Relaxed structures from a DFT study of the reaction Al(CH3)3* → Al(CH3)2* + CH3* on Al/Co-terminated CoAl(110) precovered with 14.3 Al per nm²

They can include metastable forms and reference structures, such as a clean host or a free molecule. Learned potentials proposed many of the starting structures, and made any amorphous part.

A slab (Al45Co32), relaxed in rev-vdW-DF2 with the first 32 atoms held:
77
Lattice="9.8332 0 0 -3.2777 9.2708 0 0 0 25" pbc="T T F"
Al 0 0 6
Co 2.458 0 6
Al 4.917 0 6
Co 7.375 0 6
Co -0.819 2.318 6
Al 1.639 2.318 6
Co 4.097 2.318 6
Al 6.555 2.318 6
Al -1.639 4.635 6
Co 0.819 4.635 6
Al 3.278 4.635 6
Co 5.736 4.635 6
Co -2.458 6.953 6
Al 0 6.953 6
Co 2.458 6.953 6
Al 4.917 6.953 6
Co 0.819 1.159 8.007
Al 3.278 1.159 8.007
Co 5.736 1.159 8.007
Al 8.194 1.159 8.007
Al 0 3.477 8.007
Co 2.458 3.477 8.007
Al 4.917 3.477 8.007
Co 7.375 3.477 8.007
Co -0.819 5.794 8.007
Al 1.639 5.794 8.007
Co 4.097 5.794 8.007
Al 6.555 5.794 8.007
Al -1.639 8.112 8.007
Co 0.819 8.112 8.007
Al 3.278 8.112 8.007
Co 5.736 8.112 8.007
Al 0.005 0 10.017
Co 2.458 0 10.012
Co -0.819 2.317 10.006
Al 1.636 2.314 10.016
Co 4.097 2.318 10.008
Al 6.558 2.322 10.015
Co 0.816 4.638 10.002
Al 3.28 4.639 10.015
Co 5.736 4.636 10.011
Al 8.19 4.635 10.015
Al 4.918 6.949 10.015
Co -2.459 6.953 10.009
Al -0.002 6.958 10.017
Co 2.457 6.953 10.007
Al 1.636 9.267 10.016
Co 4.1 9.269 10.002
Al 3.283 1.167 12.025
Co 5.75 1.151 12.018
Al 8.209 1.155 12.014
Al -0.013 3.48 12.013
Co 2.446 3.487 12.019
Al 4.912 3.471 12.025
Co -0.821 5.794 12.039
Al 1.63 5.806 12.014
Al 6.565 5.807 12.038
Al -1.65 8.098 12.038
Al 3.285 8.1 12.012
Co 5.735 8.111 12.039
Co 0.831 1.145 12.064
Co 7.364 3.49 12.059
Co 4.114 5.788 12.057
Co 0.802 8.12 12.064
Al 6.657 2.166 14.018
Al 1.539 2.479 14.021
Al 3.102 4.683 14.019
Al 1.824 9.23 14.02
Al -1.54 4.66 14.063
Al -0.002 6.848 14.064
Al 4.909 7.053 14.061
Al 6.458 9.232 14.064
Al 2.477 0.026 14.602
Al 5.721 4.613 14.62
Al 4.097 2.32 14.726
Al -0.817 2.308 15.04
Al 2.451 6.955 15.041
